Relaxed crystal structures

AlTa2N3 (R3m), relaxed in r2SCAN:
{"group": "R3m", "cell": {"a": 2.985, "c": 24.872}, "sites": [["Al", "3a", 0, 0, 0.925], ["Ta", "3a", 0, 0, 0.3793], ["Ta", "3a", 0, 0, 0.4941], ["N", "3a", 0, 0, -0.0041], ["N", "3a", 0, 0, 0.1057], ["N", "3a", 0, 0, 0.2232]]}

HfTaN3 (Pmm2), relaxed in r2SCAN:
{"group": "Pmm2", "cell": {"a": 2.976, "b": 3.048, "c": 5.951}, "sites": [["Ta", "1b", 0, 0.5, 0.245], ["Hf", "1c", 0.5, 0, 0.7721], ["N", "1d", 0.5, 0.5, 0.4958], ["N", "1b", 0, 0.5, 0.8746], ["N", "1c", 0.5, 0, 0.1527]]}

Ta2CN2 (P-4m2), relaxed in r2SCAN:
{"group": "P-4m2", "cell": {"a": 2.967, "c": 6.004}, "sites": [["Ta", "2g", 0, 0.5, 0.2388], ["C", "1c", 0.5, 0.5, 0.5], ["N", "2g", 0, 0.5, 0.8645]]}

Lu3Ta2N5 (R-3m), relaxed in r2SCAN:
{"group": "R-3m", "cell": {"a": 3.171, "c": 40.77}, "sites": [["Lu", "3a", 0, 0, 0], ["Lu", "6c", 0, 0, 0.1324], ["Ta", "6c", 0, 0, 0.3997], ["N", "6c", 0, 0, 0.2992], ["N", "6c", 0, 0, 0.2351], ["N", "3b", 0, 0, 0.5]]}
